Relaxed surfaces of Ca3BiN (P63/mmc)

Miller indices refer to the conventional cell with roughly a = 6.9 Å, c = 11.5 Å. A slab's termination, or an adsorbate's site, needn't be the most stable one. Unless it was free, the lattice is the bulk crystal's, which may come from another functional.

A (10-10) slab (8 Bi, 24 Ca and 8 N atoms), relaxed in r2SCAN+rVV10:
40
Lattice="6.9039 0 0 0 11.489 0 0 0 26.9778" pbc="T T F"
Bi 0 5.993 7.643
Ca 3.452 5.451 7.745
Ca 1.885 8.503 8.697
Ca 5.019 8.503 8.697
N 3.452 6.984 9.475
Bi 3.452 2.893 9.628
Ca 0 3.084 9.593
N 3.452 10.036 9.594
Ca 1.844 0.075 10.43
Ca 5.06 0.075 10.43
Ca 1.709 5.769 10.606
Ca 5.195 5.769 10.606
N 0 1.314 11.308
Ca 3.452 8.646 11.392
Bi 0 8.671 11.507
N 0 4.442 11.572
Ca 1.566 2.858 12.348
Ca 5.338 2.858 12.348
Bi 3.452 0.043 13.439
Ca 0 11.432 13.36
Bi 3.452 5.787 13.539
Ca 0 5.687 13.618
Ca 1.566 8.603 14.63
Ca 5.338 8.603 14.63
N 0 10.187 15.406
Bi 0 2.927 15.471
Ca 3.452 2.902 15.585
N 0 7.058 15.67
Ca 1.709 0.025 16.371
Ca 5.195 0.025 16.371
Ca 1.844 5.82 16.548
Ca 5.06 5.82 16.548
Bi 3.452 8.637 17.35
N 3.452 4.291 17.384
Ca 0 8.828 17.385
N 3.452 1.24 17.503
Ca 1.885 2.759 18.281
Ca 5.019 2.759 18.281
Ca 3.452 11.195 19.233
Bi 0 0.249 19.335

A (10-10) slab (8 Bi, 24 Ca and 8 N atoms), relaxed in r2SCAN+rVV10 with the first 12 atoms held:
40
Lattice="6.9039 0 0 0 11.489 0 0 0 25.8892" pbc="T T F"
Ca 1.566 2.872 11.312
Ca 5.338 2.872 11.312
Ca 0 0 12.4
Bi 3.452 0 12.4
Ca 0 5.744 12.4
Bi 3.452 5.744 12.4
Ca 1.566 8.617 13.489
Ca 5.338 8.617 13.489
Bi 0 2.872 14.393
N 0 7.068 14.393
N 0 10.165 14.393
Ca 3.452 2.872 14.578
Ca 1.967 8.617 7.684
Ca 4.937 8.617 7.684
Bi 3.452 2.872 8.511
N 3.452 7.142 8.547
N 3.452 10.091 8.547
Ca 0 2.872 8.598
Ca 1.849 0.076 9.433
Ca 5.055 0.076 9.433
Ca 1.849 5.668 9.433
Ca 5.055 5.668 9.433
N 0 1.301 10.301
N 0 4.443 10.301
Bi 0 8.617 10.286
Ca 3.452 8.617 10.38
Ca 1.689 5.754 15.408
Ca 5.215 5.754 15.408
Ca 1.689 11.479 15.408
Ca 5.215 11.479 15.408
Bi 3.452 8.617 16.224
Ca 0 8.617 16.396
N 3.452 1.305 16.46
N 3.452 4.439 16.46
Ca 1.791 2.872 17.313
Ca 5.113 2.872 17.313
Ca 3.452 5.976 18.197
Ca 3.452 11.258 18.197
Bi 0 0.155 18.258
Bi 0 5.59 18.258

A (11-20) slab (12 Bi, 36 Ca and 12 N atoms), relaxed in r2SCAN+rVV10:
60
Lattice="11.489 0 0 0 11.9578 0 0 0 25.3758" pbc="T T F"
Ca 8.668 1.055 7.851
Ca 5.37 3.218 7.894
Ca 11.115 8.74 7.894
Ca 2.923 10.903 7.851
N 6.964 2.062 8.981
N 1.22 9.896 8.981
Bi 2.905 1.829 9.289
Ca 8.718 3.881 9.25
Bi 5.782 5.939 9.318
Bi 0.037 6.019 9.318
Ca 2.973 8.077 9.25
Bi 8.65 10.129 9.289
Ca 0.019 0.07 9.387
N 10.058 1.926 9.357
N 4.314 10.031 9.357
Ca 5.764 11.888 9.387
Ca 0.083 3.079 10.825
Ca 5.827 8.879 10.825
Ca 8.666 1.113 10.921
Ca 2.922 10.845 10.921
Ca 5.786 3.011 11.035
Ca 0.041 8.947 11.035
Ca 2.923 4.877 11.067
Ca 8.668 7.081 11.067
Bi 5.826 0.001 12.688
Ca 2.874 2.173 12.688
N 1.36 3.968 12.688
N 4.459 3.952 12.688
Bi 8.653 3.973 12.688
Ca 0.043 5.966 12.688
Ca 5.788 5.992 12.688
Bi 2.908 7.985 12.688
N 7.105 7.99 12.688
N 10.203 8.006 12.688
Ca 8.619 9.785 12.688
Bi 0.082 11.957 12.688
Ca 5.786 3.011 14.341
Ca 2.923 4.877 14.309
Ca 8.668 7.081 14.309
Ca 0.041 8.947 14.341
Ca 8.666 1.113 14.454
Ca 2.922 10.845 14.454
Ca 0.083 3.079 14.551
Ca 5.827 8.879 14.551
Ca 0.019 0.07 15.988
N 10.058 1.926 16.019
N 4.314 10.031 16.019
Ca 5.764 11.888 15.988
Bi 2.905 1.829 16.087
Ca 8.718 3.881 16.126
Bi 5.782 5.939 16.058
Bi 0.037 6.019 16.058
Ca 2.973 8.077 16.126
Bi 8.65 10.129 16.087
N 6.964 2.062 16.395
N 1.22 9.896 16.395
Ca 8.668 1.055 17.525
Ca 5.37 3.218 17.482
Ca 11.115 8.74 17.482
Ca 2.923 10.903 17.525

A (10-12) slab (12 Bi, 36 Ca and 12 N atoms), relaxed in r2SCAN+rVV10:
60
Lattice="6.9039 0 0 0 16.5827 0 0 0 27.4471" pbc="T T F"
Ca 4.521 1.702 7.492
N 3.648 3.571 7.847
Ca 1.325 10.226 7.902
Ca 1.941 4.947 8.276
Ca 5.107 5.149 8.446
Bi 0.069 12.914 8.932
Ca 3.444 12.768 8.998
N 3.13 10.342 9.152
Bi 6.865 7.821 9.481
Ca 3.388 8.035 9.63
Ca 0.215 16.137 9.654
Bi 3.564 16.316 9.772
N 3.417 5.637 9.978
Bi 6.89 3.016 10.203
Ca 3.433 3.153 10.185
Ca 5.034 10.714 10.572
Ca 1.907 10.862 11.057
N 3.592 12.47 11.371
Ca 1.658 5.781 11.592
Ca 5.362 14.022 11.586
Ca 5.112 5.83 11.707
Ca 1.911 14.124 11.741
N 0.126 15.74 11.913
Ca 5.39 0.831 12.358
Ca 1.636 0.9 12.466
Bi 3.516 8.524 12.977
Ca 0.029 8.392 13.151
N 6.898 6.001 13.275
Bi 3.431 3.648 13.724
Ca 6.867 3.648 13.724
Bi 0.137 11.94 13.724
Ca 3.733 11.94 13.724
N 6.898 1.296 14.172
Ca 0.029 15.488 14.296
Bi 3.516 15.356 14.47
Ca 1.636 6.396 14.981
Ca 5.39 6.466 15.089
N 0.126 8.14 15.534
Ca 5.112 1.467 15.74
Ca 1.911 9.756 15.706
Ca 1.658 1.516 15.855
Ca 5.362 9.858 15.861
N 3.592 11.41 16.076
Ca 1.907 13.018 16.39
Ca 5.034 13.166 16.875
Bi 6.89 4.281 17.245
Ca 3.433 4.144 17.262
N 3.417 1.66 17.469
Bi 3.564 7.564 17.675
Ca 0.215 7.743 17.793
Ca 3.388 15.845 17.817
Bi 6.865 16.059 17.966
N 3.13 13.538 18.295
Ca 3.444 11.112 18.449
Bi 0.069 10.965 18.516
Ca 5.107 2.148 19.001
Ca 1.941 2.35 19.171
Ca 1.325 13.654 19.545
N 3.648 3.726 19.601
Ca 4.521 5.595 19.955

A (21-30) slab (20 Bi, 60 Ca and 20 N atoms), relaxed in r2SCAN+rVV10 with the first 43 atoms held:
100
Lattice="11.489 0 0 0 18.2659 0 0 0 28.0629" pbc="T T F"
N 1.324 16.961 11.89
N 4.421 16.961 11.89
Bi 8.617 16.961 11.89
Ca 8.617 7.949 12.03
Ca 2.872 15.185 12.232
Ca 2.872 5.811 12.441
Ca 0 3.914 12.644
Ca 5.744 3.914 12.644
Bi 0 13.047 12.644
Bi 5.744 13.047 12.644
Ca 8.617 2.017 12.846
Ca 8.617 10.909 13.055
Ca 2.872 18.145 13.257
Bi 2.872 9.133 13.397
N 7.068 9.133 13.397
N 10.165 9.133 13.397
Ca 0 7.176 13.773
Ca 5.744 7.176 13.773
Ca 0 16.309 13.773
Ca 5.744 16.309 13.773
N 1.324 5.219 14.15
N 4.421 5.219 14.15
Bi 8.617 5.219 14.15
Ca 8.617 14.472 14.289
Ca 2.872 3.443 14.492
Ca 2.872 12.334 14.701
Bi 0 1.305 14.903
Bi 5.744 1.305 14.903
Ca 0 10.438 14.903
Ca 5.744 10.438 14.903
Ca 8.617 8.541 15.106
Ca 8.617 17.433 15.315
Ca 2.872 6.403 15.517
Bi 2.872 15.656 15.657
N 7.068 15.656 15.657
N 10.165 15.656 15.657
Ca 0 4.566 16.033
Ca 5.744 4.566 16.033
Ca 0 13.699 16.033
Ca 5.744 13.699 16.033
N 1.324 11.742 16.41
N 4.421 11.742 16.41
Bi 8.617 11.742 16.41
Ca 8.615 13.105 7.78
Ca 2.863 11.13 8.105
Ca 11.081 8.92 8.554
Ca 8.585 15.961 8.702
Bi 2.851 14.289 9.003
N 7.121 14.266 9.021
N 10.089 14.294 9.025
N 1.175 10.292 9.384
Ca -0.001 12.428 9.386
Ca 5.716 12.361 9.369
Ca 5.392 3.531 9.528
N 4.262 10.534 9.732
Bi 8.621 10.547 9.667
Ca 8.663 1.49 9.843
Ca 2.929 8.588 9.995
Ca 2.877 17.526 10.233
Ca 0.067 15.51 10.388
Ca 5.648 15.468 10.377
Bi 0.015 6.538 10.491
Bi 5.768 6.477 10.463
Ca 8.738 4.498 10.792
Ca 8.602 13.696 10.774
N 6.969 2.616 10.892
Bi 2.899 2.468 11.197
N 10.045 2.543 11.245
Ca 2.917 11.635 11.161
Ca 5.805 9.649 11.344
Ca 5.713 0.68 11.643
Ca 0.058 0.774 11.614
Ca 0.012 9.748 11.606
Ca 8.605 2.716 16.41
Ca 2.842 9.886 16.688
Ca 2.893 0.505 16.845
Bi 0.005 7.905 17.097
Ca 0.022 16.884 17.093
Bi 5.74 7.879 17.158
Ca 5.822 16.848 17.402
Ca 8.624 14.943 17.514
Ca 8.767 5.778 17.564
N 10.009 3.798 17.788
Ca 2.869 13.014 17.791
Bi 2.875 3.734 17.866
Ca 11.461 1.97 18.141
Ca 11.269 11.138 18.104
Ca 5.942 11.188 18.13
Ca 5.72 1.838 18.172
N 6.911 4.05 18.164
N 4.288 0.036 18.538
Bi 8.628 0.123 18.584
N 1.179 18.231 18.916
Ca 5.329 5.385 19.043
Ca 2.959 16.358 19.038
Bi 5.547 14.189 19.281
Bi 0.167 14.301 19.287
Ca 8.624 3.244 19.445
Ca 2.88 1.158 19.848
Ca 11.112 17.235 20.211
